Relaxed structures from a DFT study of gaseous WF3Cl; name: chlorotrifluorotungsten

They can include metastable forms and fragments. An ion may have rearranged or come apart. Learned potentials proposed many of the starting structures.

The neutral form of WF3Cl (1 Cl, 3 F and 1 W atoms, singlet), relaxed in ωB97X-D3(BJ):
5
pbc="F F F"
W 0.069 -0.006 0.021
F 0.368 -1.736 -0.499
F 0.423 1.774 0.262
F 0.652 -0.384 1.728
Cl -1.512 0.353 -1.511

The cation of WF3Cl (1 Cl, 3 F and 1 W atoms, charge +1, doublet), relaxed in ωB97X-D3(BJ):
5
pbc="F F F"
W 0.111 -0.002 0.003
F 0.769 -1.52 -0.693
F 0.819 1.648 -0.004
F 0.057 -0.384 1.761
Cl -1.756 0.258 -1.066

The anion of WF3Cl (1 Cl, 3 F and 1 W atoms, charge -1, doublet), relaxed in ωB97X-D3(BJ):
5
pbc="F F F"
W 0.043 -0.013 0.066
F -0.015 -1.85 -0.244
F 0.119 1.817 0.407
F 1.081 -0.335 1.667
Cl -1.229 0.381 -1.896
